Relaxed structures from a DFT study of Mg on Ta's site at the 1/2⟨111⟩ screw dislocation in Ta (Im-3m)

They can include metastable forms and reference structures, such as a clean host or a free molecule. Learned potentials proposed many of the starting structures, and made any amorphous part.

The defect in the dipole's cell (MgTa404), relaxed in PBEsol with the first 222 atoms held:
405
Lattice="20.1175 -20.9409 1.3583 20.1175 20.9409 -1.3583 0 0 8.5265" pbc="T T T"
Ta 20.804 17.443 -1.094
Ta 11.43 10.471 -0.601
Ta 15.443 8.143 -0.408
Ta 23.48 12.792 -0.355
Ta 19.458 5.823 -0.274
Ta 19.456 10.471 -0.34
Ta 19.46 15.12 -0.248
Ta 6.075 5.815 -0.018
Ta 15.485 -1.178 0.117
Ta 10.098 3.543 0.249
Ta 4.705 -1.177 0.336
Ta 10.095 8.146 0.263
Ta 11.452 -3.509 0.509
Ta 14.115 5.815 0.529
Ta 14.104 10.471 0.475
Ta 26.17 12.791 0.496
Ta 11.443 -8.153 0.598
Ta 18.118 8.146 0.607
Ta 22.138 10.472 0.596
Ta 18.118 12.797 0.62
Ta 8.746 1.156 0.714
Ta 4.737 3.485 0.741
Ta 22.138 15.115 0.682
Ta 18.129 3.491 0.756
Ta 7.401 -5.836 0.891
Ta 14.124 1.143 0.868
Ta 18.154 -1.172 1.024
Ta 8.749 5.826 1.104
Ta 18.168 -5.827 1.238
Ta 3.366 -3.504 1.169
Ta 7.351 -1.213 1.179
Ta 22.187 -12.796 1.279
Ta 18.167 -10.471 1.303
Ta 22.187 -8.145 1.292
Ta 14.141 -3.52 1.258
Ta 26.201 -10.47 1.424
Ta 14.135 -8.151 1.41
Ta 12.771 8.145 1.365
Ta 3.385 1.16 1.489
Ta 12.771 3.489 1.484
Ta 16.779 10.472 1.513
Ta 10.095 -5.832 1.634
Ta 10.096 -1.192 1.639
Ta 16.785 5.818 1.579
Ta 20.797 8.15 1.568
Ta 20.796 12.794 1.581
Ta 24.825 15.109 1.56
Ta 20.804 17.443 1.748
Ta 16.803 1.158 1.829
Ta 7.421 3.49 1.853
Ta 6.049 -3.521 2.023
Ta 20.845 -15.119 2.147
Ta 16.823 -3.507 2.117
Ta 12.84 -1.213 2.105
Ta 20.849 -10.471 2.239
Ta 20.847 -5.822 2.173
Ta 11.442 5.825 2.249
Ta 11.43 10.471 2.241
Ta 24.862 -12.799 2.291
Ta 16.826 -8.151 2.261
Ta 2.035 -1.172 2.281
Ta 12.789 -5.837 2.379
Ta 6.066 1.143 2.444
Ta 15.443 8.143 2.435
Ta 28.875 -10.47 2.5
Ta 19.456 10.471 2.502
Ta 23.48 12.792 2.488
Ta 11.444 1.152 2.59
Ta 15.453 3.483 2.594
Ta 19.458 5.823 2.568
Ta 19.46 15.12 2.594
Ta 8.746 -8.153 2.663
Ta 8.739 -3.509 2.764
Ta 6.075 5.815 2.825
Ta 19.502 -3.498 3.03
Ta 15.485 -1.178 2.959
Ta 23.519 -15.124 3.134
Ta 10.098 3.543 3.091
Ta 10.095 8.146 3.105
Ta 19.509 -12.793 3.16
Ta 23.526 -10.471 3.228
Ta 19.508 -8.149 3.173
Ta 15.482 -5.833 3.197
Ta 4.705 -1.177 3.178
Ta 14.104 10.471 3.317
Ta 26.17 12.791 3.339
Ta 27.534 -12.796 3.361
Ta 11.443 -8.153 3.44
Ta 11.452 -3.509 3.352
Ta 14.115 5.815 3.371
Ta 18.118 8.146 3.449
Ta 22.138 10.472 3.438
Ta 18.118 12.796 3.462
Ta 22.138 15.115 3.524
Ta 8.746 1.156 3.556
Ta 4.737 3.485 3.583
Ta 18.129 3.491 3.598
Ta 7.401 -5.836 3.733
Ta 14.124 1.143 3.71
Ta 22.175 -17.45 3.944
Ta 18.154 -1.172 3.866
Ta 8.749 5.826 3.946
Ta 3.366 -3.504 4.011
Ta 7.351 -1.213 4.021
Ta 22.187 -12.796 4.121
Ta 18.167 -10.471 4.145
Ta 22.187 -8.145 4.134
Ta 18.168 -5.827 4.08
Ta 14.141 -3.52 4.1
Ta 12.771 8.145 4.207
Ta 26.201 -10.47 4.266
Ta 14.135 -8.151 4.252
Ta 3.385 1.16 4.331
Ta 12.771 3.489 4.326
Ta 16.785 5.818 4.422
Ta 20.797 8.15 4.41
Ta 16.779 10.472 4.355
Ta 20.796 12.794 4.423
Ta 24.825 15.109 4.402
Ta 10.095 -5.832 4.476
Ta 10.096 -1.192 4.481
Ta 20.804 17.443 4.59
Ta 16.803 1.158 4.671
Ta 7.421 3.49 4.695
Ta 6.049 -3.521 4.865
Ta 12.84 -1.213 4.947
Ta 20.845 -15.119 4.989
Ta 20.846 -5.822 5.015
Ta 16.823 -3.507 4.959
Ta 24.862 -12.799 5.134
Ta 20.849 -10.471 5.081
Ta 16.826 -8.151 5.103
Ta 2.035 -1.172 5.123
Ta 11.441 5.825 5.091
Ta 11.43 10.471 5.083
Ta 12.789 -5.837 5.221
Ta 28.875 -10.47 5.342
Ta 6.066 1.143 5.286
Ta 15.443 8.143 5.277
Ta 19.456 10.471 5.344
Ta 23.48 12.792 5.33
Ta 11.444 1.152 5.432
Ta 15.453 3.483 5.436
Ta 19.458 5.823 5.41
Ta 19.46 15.12 5.436
Ta 8.746 -8.153 5.505
Ta 8.739 -3.509 5.606
Ta 6.075 5.815 5.667
Ta 15.485 -1.178 5.801
Ta 19.502 -3.498 5.872
Ta 10.098 3.543 5.934
Ta 10.094 8.146 5.947
Ta 23.519 -15.124 5.976
Ta 19.509 -12.793 6.002
Ta 19.508 -8.149 6.015
Ta 15.482 -5.833 6.039
Ta 4.705 -1.177 6.02
Ta 23.526 -10.471 6.07
Ta 27.534 -12.796 6.204
Ta 11.452 -3.509 6.194
Ta 14.115 5.815 6.213
Ta 14.104 10.471 6.159
Ta 26.17 12.791 6.181
Ta 11.443 -8.153 6.282
Ta 18.118 8.146 6.291
Ta 22.138 10.472 6.28
Ta 18.118 12.796 6.304
Ta 8.746 1.156 6.398
Ta 4.736 3.485 6.425
Ta 18.129 3.491 6.441
Ta 22.138 15.115 6.365
Ta 7.401 -5.836 6.575
Ta 14.124 1.143 6.553
Ta 18.154 -1.172 6.708
Ta 22.175 -17.45 6.786
Ta 8.749 5.826 6.788
Ta 18.168 -5.827 6.922
Ta 3.366 -3.504 6.854
Ta 14.141 -3.52 6.942
Ta 7.351 -1.213 6.863
Ta 22.187 -12.796 6.963
Ta 18.167 -10.471 6.987
Ta 22.187 -8.145 6.976
Ta 12.771 8.145 7.049
Ta 26.201 -10.47 7.108
Ta 14.135 -8.151 7.094
Ta 3.385 1.16 7.173
Ta 12.771 3.489 7.168
Ta 16.779 10.472 7.197
Ta 24.825 15.109 7.244
Ta 10.095 -5.832 7.318
Ta 10.096 -1.192 7.323
Ta 16.785 5.818 7.263
Ta 20.797 8.15 7.252
Ta 20.796 12.794 7.264
Ta 16.803 1.158 7.513
Ta 7.421 3.49 7.536
Ta 6.049 -3.521 7.707
Ta 20.845 -15.119 7.831
Ta 16.823 -3.507 7.802
Ta 12.839 -1.213 7.789
Ta 20.849 -10.471 7.924
Ta 16.826 -8.151 7.946
Ta 20.847 -5.822 7.858
Ta 11.442 5.825 7.933
Ta 24.862 -12.799 7.976
Ta 2.035 -1.172 7.965
Ta 12.789 -5.837 8.063
Ta 6.066 1.143 8.128
Ta 28.875 -10.47 8.185
Ta 8.746 -8.153 8.347
Ta 11.444 1.152 8.274
Ta 15.453 3.483 8.277
Ta 8.739 -3.509 8.448
Ta 19.502 -3.498 8.715
Ta 23.519 -15.124 8.819
Ta 19.508 -12.793 8.845
Ta 23.526 -10.471 8.913
Ta 19.508 -8.149 8.858
Ta 15.482 -5.833 8.882
Ta 27.534 -12.796 9.046
Ta 22.175 -17.45 9.629
Ta 27.518 10.47 -0.529
Ta 23.481 8.152 -0.359
Ta 15.443 12.8 -0.394
Ta 23.477 3.511 -0.207
Ta 19.475 1.164 -0.064
Ta 34.273 3.514 -0.145
Ta 19.479 19.776 -0.013
Ta 23.496 -1.163 0.079
Mg 30.206 1.245 0.266
Ta 30.211 5.814 0.266
Ta 27.542 -3.478 0.417
Ta 36.927 -1.165 0.4
Ta 27.535 -8.141 0.534
Ta 26.173 8.152 0.493
Ta 32.993 1.213 0.682
Ta 26.15 3.514 0.662
Ta 22.136 5.83 0.666
Ta 31.556 -5.821 0.796
Ta 18.129 17.45 0.793
Ta 22.146 1.171 0.886
Ta 26.184 -1.136 1.045
Ta 32.899 5.825 0.991
Ta 22.176 -3.492 1.147
Ta 18.169 -15.112 1.212
Ta 35.567 -3.483 1.154
Ta 31.577 -1.152 1.167
Ta 28.864 8.152 1.304
Ta 14.133 -12.79 1.398
Ta 26.194 -5.811 1.37
Ta 28.804 3.532 1.446
Ta 12.771 12.797 1.38
Ta 24.825 10.471 1.481
Ta 10.094 -10.471 1.629
Ta 30.211 -8.142 1.637
Ta 35.62 1.178 1.551
Ta 24.818 5.836 1.552
Ta 16.787 15.124 1.606
Ta 30.228 -3.527 1.657
Ta 20.8 3.5 1.714
Ta 24.808 1.179 1.793
Ta 20.831 -19.777 1.907
Ta 34.232 -5.815 1.917
Ta 20.827 -1.166 1.967
Ta 31.555 3.491 1.953
Ta 16.827 -17.433 2.076
Ta 31.556 8.148 2.074
Ta 16.824 -12.791 2.25
Ta 24.854 -3.481 2.15
Ta 28.868 -1.156 2.164
Ta 24.864 -8.141 2.307
Ta 34.235 -1.141 2.269
Ta 27.516 10.471 2.313
Ta 12.787 -10.471 2.428
Ta 27.503 5.847 2.383
Ta 15.444 12.799 2.449
Ta 28.867 -5.818 2.492
Ta 38.272 1.171 2.452
Ta 23.479 8.153 2.483
Ta 23.473 3.51 2.636
Ta 27.424 1.2 2.681
Ta 34.252 3.519 2.697
Ta 19.476 1.164 2.779
Ta 19.48 19.776 2.829
Ta 32.893 -3.496 2.891
Ta 23.499 -1.159 2.921
Ta 19.503 -17.442 2.99
Ta 30.184 1.194 3.124
Ta 30.203 5.82 3.104
Ta 15.479 -15.109 3.169
Ta 23.522 -5.818 3.163
Ta 36.921 -1.162 3.242
Ta 15.479 -10.472 3.26
Ta 27.536 -3.486 3.262
Ta 26.171 8.153 3.339
Ta 27.536 -8.144 3.376
Ta 32.945 1.215 3.514
Ta 26.155 3.525 3.506
Ta 22.136 5.83 3.509
Ta 31.556 -5.823 3.638
Ta 18.128 17.451 3.635
Ta 22.147 1.172 3.726
Ta 32.906 5.84 3.837
Ta 26.177 -1.145 3.892
Ta 22.179 -3.49 3.989
Ta 35.569 -3.486 3.995
Ta 31.555 -1.148 4.006
Ta 18.166 -15.113 4.054
Ta 28.866 8.151 4.148
Ta 14.132 -12.792 4.236
Ta 26.193 -5.814 4.212
Ta 12.77 12.797 4.222
Ta 28.845 3.505 4.263
Ta 24.825 10.472 4.324
Ta 35.609 1.176 4.384
Ta 24.822 5.833 4.398
Ta 16.785 15.124 4.449
Ta 10.093 -10.472 4.471
Ta 30.211 -8.144 4.478
Ta 30.209 -3.535 4.494
Ta 24.812 1.177 4.643
Ta 20.801 3.5 4.557
Ta 20.831 -19.777 4.748
Ta 34.229 -5.815 4.759
Ta 20.825 -1.166 4.809
Ta 31.576 3.504 4.791
Ta 16.824 -17.434 4.919
Ta 31.557 8.15 4.916
Ta 24.854 -3.484 4.994
Ta 28.865 -1.142 5.003
Ta 16.824 -12.79 5.091
Ta 24.862 -8.143 5.149
Ta 34.245 -1.145 5.117
Ta 27.515 5.841 5.218
Ta 27.517 10.471 5.156
Ta 12.789 -10.471 5.27
Ta 28.866 -5.821 5.335
Ta 38.275 1.171 5.291
Ta 23.481 8.153 5.326
Ta 15.442 12.8 5.291
Ta 27.477 1.215 5.523
Ta 23.48 3.509 5.476
Ta 34.268 3.526 5.536
Ta 19.475 1.164 5.621
Ta 32.886 -3.489 5.725
Ta 19.479 19.775 5.671
Ta 19.504 -17.441 5.831
Ta 23.502 -1.161 5.764
Ta 30.233 1.192 5.932
Ta 15.482 -15.109 6.01
Ta 23.52 -5.818 6.005
Ta 30.217 5.82 5.956
Ta 15.481 -10.47 6.102
Ta 27.527 -3.493 6.097
Ta 36.924 -1.161 6.084
Ta 27.534 -8.144 6.219
Ta 26.174 8.15 6.181
Ta 26.169 3.518 6.347
Ta 32.999 1.2 6.356
Ta 22.138 5.829 6.35
Ta 31.555 -5.82 6.481
Ta 18.132 17.448 6.478
Ta 22.151 1.171 6.565
Ta 26.186 -1.14 6.74
Ta 32.918 5.845 6.672
Ta 22.177 -3.491 6.831
Ta 35.569 -3.483 6.839
Ta 31.554 -1.164 6.845
Ta 18.169 -15.112 6.895
Ta 28.866 8.148 6.989
Ta 14.135 -12.788 7.079
Ta 26.191 -5.814 7.054
Ta 28.864 3.492 7.101
Ta 12.77 12.799 7.064
Ta 35.614 1.177 7.234
Ta 24.825 5.833 7.239
Ta 24.826 10.471 7.165
Ta 10.095 -10.472 7.313
Ta 30.212 -8.143 7.32
Ta 30.19 -3.527 7.331
Ta 16.786 15.125 7.29
Ta 20.801 3.499 7.399
Ta 24.801 1.179 7.477
Ta 20.83 -19.778 7.59
Ta 34.229 -5.812 7.601
Ta 31.616 3.527 7.609
Ta 20.826 -1.165 7.651
Ta 16.831 -17.434 7.759
Ta 24.856 -3.482 7.835
Ta 28.846 -1.144 7.843
Ta 31.558 8.151 7.759
Ta 16.826 -12.789 7.934
Ta 24.863 -8.142 7.992
Ta 34.238 -1.138 7.964
Ta 12.79 -10.47 8.113
Ta 38.277 1.17 8.132
Ta 27.523 5.825 8.063
Ta 28.867 -5.82 8.177
Ta 27.424 1.213 8.353
Ta 32.879 -3.481 8.572
Ta 19.505 -17.441 8.674
Ta 23.521 -5.817 8.848
Ta 15.486 -15.106 8.856
Ta 15.481 -10.471 8.944

The defect in the dipole's cell (MgTa404), relaxed in PBEsol with the first 222 atoms held:
405
Lattice="20.1175 -20.9409 1.3583 20.1175 20.9409 -1.3583 0 0 8.5265" pbc="T T T"
Ta 11.43 10.471 -0.601
Ta 15.443 8.143 -0.408
Ta 23.479 8.151 -0.363
Ta 23.48 12.792 -0.355
Ta 19.458 5.823 -0.274
Ta 19.456 10.471 -0.34
Ta 19.476 1.164 -0.065
Ta 6.075 5.815 -0.018
Ta 15.485 -1.178 0.117
Ta 10.098 3.543 0.249
Ta 4.705 -1.177 0.336
Ta 10.095 8.146 0.263
Ta 11.452 -3.509 0.509
Ta 14.115 5.815 0.529
Ta 14.104 10.471 0.475
Ta 26.17 12.791 0.496
Ta 11.443 -8.153 0.598
Ta 18.118 8.146 0.607
Ta 22.138 10.472 0.596
Ta 8.746 1.156 0.714
Ta 4.737 3.485 0.741
Ta 22.137 5.828 0.661
Ta 22.138 15.115 0.682
Ta 18.129 3.491 0.756
Ta 7.401 -5.836 0.891
Ta 14.124 1.143 0.868
Ta 18.154 -1.172 1.024
Ta 22.176 -3.49 1.143
Ta 8.749 5.826 1.104
Ta 18.168 -5.827 1.238
Ta 3.366 -3.504 1.169
Ta 7.351 -1.213 1.179
Ta 22.187 -12.796 1.279
Ta 22.187 -8.145 1.292
Ta 14.141 -3.52 1.258
Ta 26.201 -10.47 1.424
Ta 14.135 -8.151 1.41
Ta 12.771 8.145 1.365
Ta 12.771 3.489 1.484
Ta 16.779 10.472 1.513
Ta 24.824 10.471 1.48
Ta 10.095 -5.832 1.634
Ta 10.096 -1.192 1.639
Ta 16.785 5.818 1.579
Ta 20.797 8.15 1.568
Ta 20.796 12.794 1.581
Ta 24.825 15.109 1.56
Ta 20.803 3.499 1.711
Ta 16.803 1.158 1.829
Ta 7.421 3.49 1.853
Ta 6.049 -3.521 2.023
Ta 20.829 -1.164 1.964
Ta 16.823 -3.507 2.117
Ta 12.84 -1.213 2.105
Ta 20.849 -10.471 2.239
Ta 20.847 -5.822 2.173
Ta 11.442 5.825 2.249
Ta 11.43 10.471 2.241
Ta 24.862 -12.799 2.291
Ta 16.826 -8.151 2.261
Ta 24.862 -8.143 2.306
Ta 12.789 -5.837 2.379
Ta 6.066 1.143 2.444
Ta 15.443 8.143 2.435
Ta 28.875 -10.47 2.5
Ta 23.479 8.151 2.48
Ta 19.456 10.471 2.502
Ta 23.48 12.792 2.488
Ta 11.444 1.152 2.59
Ta 15.453 3.483 2.594
Ta 19.458 5.823 2.568
Ta 8.746 -8.153 2.663
Ta 8.739 -3.509 2.764
Ta 19.476 1.164 2.777
Ta 6.075 5.815 2.825
Ta 19.502 -3.498 3.03
Ta 15.485 -1.178 2.959
Ta 23.519 -15.124 3.134
Ta 10.098 3.543 3.091
Ta 10.095 8.146 3.105
Ta 23.526 -10.471 3.228
Ta 19.508 -8.149 3.173
Ta 15.482 -5.833 3.197
Ta 23.52 -5.817 3.162
Ta 4.705 -1.177 3.178
Ta 14.104 10.471 3.317
Ta 26.17 12.791 3.339
Ta 27.534 -12.796 3.361
Ta 11.443 -8.153 3.44
Ta 11.452 -3.509 3.352
Ta 14.115 5.815 3.371
Ta 18.118 8.146 3.449
Ta 22.138 10.472 3.438
Ta 22.137 5.828 3.503
Ta 22.138 15.115 3.524
Ta 8.746 1.156 3.556
Ta 4.737 3.485 3.583
Ta 18.129 3.491 3.598
Ta 7.401 -5.836 3.733
Ta 14.124 1.143 3.71
Ta 18.154 -1.172 3.866
Ta 8.749 5.826 3.946
Ta 3.366 -3.504 4.011
Ta 22.176 -3.49 3.985
Ta 7.351 -1.213 4.021
Ta 22.187 -12.796 4.121
Ta 22.187 -8.145 4.134
Ta 18.168 -5.827 4.08
Ta 14.141 -3.52 4.1
Ta 12.771 8.145 4.207
Ta 26.201 -10.47 4.266
Ta 14.135 -8.151 4.252
Ta 12.771 3.489 4.326
Ta 24.824 10.471 4.322
Ta 16.785 5.818 4.422
Ta 20.797 8.15 4.41
Ta 16.779 10.472 4.355
Ta 20.796 12.794 4.423
Ta 24.825 15.109 4.402
Ta 10.095 -5.832 4.476
Ta 10.096 -1.192 4.481
Ta 20.803 3.499 4.553
Ta 16.803 1.158 4.671
Ta 7.421 3.49 4.695
Ta 20.829 -1.164 4.806
Ta 6.049 -3.521 4.865
Ta 12.84 -1.213 4.947
Ta 20.846 -5.822 5.015
Ta 16.823 -3.507 4.959
Ta 24.862 -12.799 5.134
Ta 20.849 -10.471 5.081
Ta 16.826 -8.151 5.103
Ta 24.862 -8.143 5.149
Ta 11.441 5.825 5.091
Ta 11.43 10.471 5.083
Ta 12.789 -5.837 5.221
Ta 28.875 -10.47 5.342
Ta 6.066 1.143 5.286
Ta 15.443 8.143 5.277
Ta 23.479 8.151 5.322
Ta 19.456 10.471 5.344
Ta 23.48 12.792 5.33
Ta 11.444 1.152 5.432
Ta 15.453 3.483 5.436
Ta 19.458 5.823 5.41
Ta 8.746 -8.153 5.505
Ta 8.739 -3.509 5.606
Ta 19.476 1.164 5.619
Ta 6.075 5.815 5.667
Ta 15.485 -1.178 5.801
Ta 19.502 -3.498 5.872
Ta 10.098 3.543 5.934
Ta 10.094 8.146 5.947
Ta 23.519 -15.124 5.976
Ta 19.508 -8.149 6.015
Ta 15.482 -5.833 6.039
Ta 23.52 -5.817 6.004
Ta 4.705 -1.177 6.02
Ta 23.526 -10.471 6.07
Ta 27.534 -12.796 6.204
Ta 11.452 -3.509 6.194
Ta 14.115 5.815 6.213
Ta 14.104 10.471 6.159
Ta 26.17 12.791 6.181
Ta 11.443 -8.153 6.282
Ta 22.137 5.828 6.345
Ta 18.118 8.146 6.291
Ta 22.138 10.472 6.28
Ta 8.746 1.156 6.398
Ta 4.736 3.485 6.425
Ta 18.129 3.491 6.441
Ta 22.138 15.115 6.365
Ta 7.401 -5.836 6.575
Ta 14.124 1.143 6.553
Ta 18.154 -1.172 6.708
Ta 22.176 -3.49 6.827
Ta 8.749 5.826 6.788
Ta 18.168 -5.827 6.922
Ta 3.366 -3.504 6.854
Ta 14.141 -3.52 6.942
Ta 7.351 -1.213 6.863
Ta 22.187 -12.796 6.963
Ta 22.187 -8.145 6.976
Ta 12.771 8.145 7.049
Ta 26.201 -10.47 7.108
Ta 14.135 -8.151 7.094
Ta 12.771 3.489 7.168
Ta 16.779 10.472 7.197
Ta 24.824 10.471 7.163
Ta 24.825 15.109 7.244
Ta 10.095 -5.832 7.318
Ta 10.096 -1.192 7.323
Ta 16.785 5.818 7.263
Ta 20.797 8.15 7.252
Ta 20.796 12.794 7.264
Ta 20.803 3.499 7.395
Ta 16.803 1.158 7.513
Ta 7.421 3.49 7.536
Ta 20.829 -1.164 7.649
Ta 6.049 -3.521 7.707
Ta 16.823 -3.507 7.802
Ta 12.839 -1.213 7.789
Ta 20.849 -10.471 7.924
Ta 16.826 -8.151 7.946
Ta 20.847 -5.822 7.858
Ta 11.442 5.825 7.933
Ta 24.862 -12.799 7.976
Ta 24.862 -8.143 7.991
Ta 12.789 -5.837 8.063
Ta 6.066 1.143 8.128
Ta 28.875 -10.47 8.185
Ta 8.746 -8.153 8.347
Ta 11.444 1.152 8.274
Ta 15.453 3.483 8.277
Ta 8.739 -3.509 8.448
Ta 19.502 -3.498 8.715
Ta 23.519 -15.124 8.819
Ta 23.52 -5.817 8.846
Ta 23.526 -10.471 8.913
Ta 19.508 -8.149 8.858
Ta 15.482 -5.833 8.882
Ta 27.534 -12.796 9.046
Ta 20.804 17.441 -1.099
Ta 27.517 10.47 -0.529
Ta 15.443 12.802 -0.398
Ta 19.458 15.121 -0.253
Ta 23.482 3.508 -0.215
Ta 34.317 3.589 -0.148
Ta 19.484 19.77 -0.016
Ta 30.223 5.812 0.291
Ta 27.536 -3.486 0.415
Ta 36.912 -1.147 0.393
Ta 30.175 1.203 0.396
Ta 27.535 -8.143 0.534
Ta 26.172 8.151 0.493
Ta 18.118 12.798 0.618
Mg 33.012 1.241 0.707
Ta 26.168 3.522 0.651
Ta 31.56 -5.824 0.786
Ta 18.122 17.457 0.785
Ta 22.152 1.173 0.876
Ta 26.184 -1.143 1.032
Ta 32.911 5.822 1.022
Ta 35.557 -3.463 1.132
Ta 31.549 -1.186 1.06
Ta 18.174 -15.111 1.218
Ta 18.168 -10.47 1.303
Ta 28.867 8.151 1.307
Ta 14.132 -12.781 1.408
Ta 26.193 -5.814 1.369
Ta 28.847 3.512 1.432
Ta 12.771 12.798 1.374
Ta 3.387 1.16 1.489
Ta 24.822 5.835 1.548
Ta 10.095 -10.472 1.633
Ta 30.212 -8.145 1.633
Ta 35.69 1.195 1.585
Ta 16.785 15.128 1.597
Ta 30.212 -3.538 1.65
Ta 20.803 17.442 1.744
Ta 24.82 1.179 1.79
Ta 20.834 -19.78 1.901
Ta 34.233 -5.809 1.905
Ta 31.545 3.484 2.047
Ta 16.837 -17.428 2.086
Ta 20.849 -15.118 2.147
Ta 24.851 -3.485 2.147
Ta 28.88 -1.151 2.146
Ta 31.56 8.149 2.086
Ta 34.227 -1.118 2.248
Ta 16.825 -12.786 2.258
Ta 2.037 -1.173 2.278
Ta 27.517 10.47 2.313
Ta 12.788 -10.47 2.433
Ta 27.517 5.838 2.372
Ta 15.443 12.8 2.444
Ta 28.868 -5.821 2.487
Ta 38.301 1.171 2.467
Ta 27.455 1.21 2.638
Ta 23.48 3.509 2.626
Ta 19.458 15.12 2.589
Ta 34.273 3.529 2.717
Ta 19.477 19.771 2.829
Ta 32.898 -3.484 2.85
Ta 23.502 -1.159 2.913
Ta 19.508 -17.438 2.991
Ta 30.207 5.833 3.137
Ta 15.479 -15.108 3.177
Ta 19.511 -12.792 3.161
Ta 36.906 -1.148 3.226
Ta 15.479 -10.469 3.263
Ta 27.535 -3.487 3.256
Ta 30.13 1.193 3.252
Ta 26.17 8.152 3.336
Ta 27.535 -8.143 3.375
Ta 26.161 3.523 3.494
Ta 18.119 12.796 3.46
Ta 31.558 -5.825 3.628
Ta 32.929 1.225 3.558
Ta 18.123 17.455 3.627
Ta 22.153 1.172 3.718
Ta 22.178 -17.45 3.944
Ta 31.545 -1.184 3.897
Ta 26.178 -1.144 3.873
Ta 32.902 5.824 3.861
Ta 35.571 -3.488 3.979
Ta 18.169 -15.112 4.059
Ta 18.166 -10.472 4.145
Ta 14.132 -12.79 4.249
Ta 26.191 -5.817 4.211
Ta 28.864 8.153 4.152
Ta 12.771 12.794 4.216
Ta 3.387 1.16 4.33
Ta 28.843 3.524 4.273
Ta 35.588 1.184 4.397
Ta 24.82 5.835 4.391
Ta 16.786 15.126 4.439
Ta 10.092 -10.47 4.474
Ta 30.212 -8.147 4.475
Ta 30.207 -3.54 4.488
Ta 24.818 1.181 4.633
Ta 20.801 17.442 4.585
Ta 20.832 -19.78 4.75
Ta 34.231 -5.814 4.747
Ta 16.824 -17.438 4.93
Ta 31.556 3.496 4.879
Ta 31.56 8.147 4.93
Ta 20.846 -15.119 4.99
Ta 24.851 -3.484 4.99
Ta 28.856 -1.154 4.992
Ta 16.822 -12.791 5.097
Ta 2.036 -1.174 5.122
Ta 34.223 -1.145 5.074
Ta 27.517 5.838 5.216
Ta 27.517 10.472 5.155
Ta 12.787 -10.474 5.276
Ta 28.865 -5.827 5.327
Ta 38.278 1.168 5.3
Ta 15.443 12.799 5.287
Ta 19.459 15.119 5.432
Ta 27.466 1.21 5.483
Ta 23.48 3.51 5.47
Ta 34.257 3.507 5.566
Ta 32.893 -3.504 5.692
Ta 19.475 19.775 5.669
Ta 19.499 -17.442 5.837
Ta 23.5 -1.157 5.756
Ta 15.481 -15.101 6.024
Ta 19.509 -12.792 6.003
Ta 30.208 5.837 5.97
Ta 15.48 -10.468 6.104
Ta 27.531 -3.49 6.099
Ta 36.907 -1.155 6.08
Ta 30.171 1.196 6.084
Ta 27.535 -8.143 6.218
Ta 26.171 8.151 6.178
Ta 26.166 3.522 6.335
Ta 18.117 12.798 6.302
Ta 32.949 1.185 6.385
Ta 31.557 -5.829 6.469
Ta 18.126 17.454 6.471
Ta 22.153 1.173 6.561
Ta 31.52 -1.221 6.73
Ta 26.182 -1.143 6.717
Ta 32.906 5.817 6.715
Ta 22.177 -17.451 6.786
Ta 35.567 -3.488 6.812
Ta 18.166 -15.117 6.899
Ta 18.168 -10.47 6.987
Ta 28.865 8.153 6.994
Ta 14.13 -12.787 7.089
Ta 26.19 -5.814 7.053
Ta 28.863 3.519 7.115
Ta 12.771 12.795 7.059
Ta 3.384 1.159 7.172
Ta 35.612 1.186 7.246
Ta 24.824 5.833 7.233
Ta 10.094 -10.471 7.317
Ta 30.212 -8.148 7.318
Ta 30.2 -3.55 7.332
Ta 16.785 15.13 7.284
Ta 24.825 1.181 7.472
Ta 20.829 -19.78 7.59
Ta 34.232 -5.815 7.591
Ta 31.581 3.484 7.705
Ta 16.821 -17.434 7.769
Ta 20.847 -15.119 7.83
Ta 24.85 -3.484 7.832
Ta 28.87 -1.135 7.839
Ta 31.56 8.144 7.772
Ta 16.824 -12.788 7.937
Ta 34.209 -1.153 7.906
Ta 2.036 -1.175 7.963
Ta 12.788 -10.471 8.117
Ta 38.27 1.171 8.145
Ta 27.522 5.837 8.058
Ta 28.864 -5.825 8.17
Ta 27.471 1.214 8.32
Ta 32.884 -3.495 8.532
Ta 23.503 -1.157 8.597
Ta 19.504 -17.443 8.677
Ta 19.51 -12.791 8.845
Ta 15.494 -15.083 8.856
Ta 15.481 -10.469 8.948
Ta 22.177 -17.45 9.628
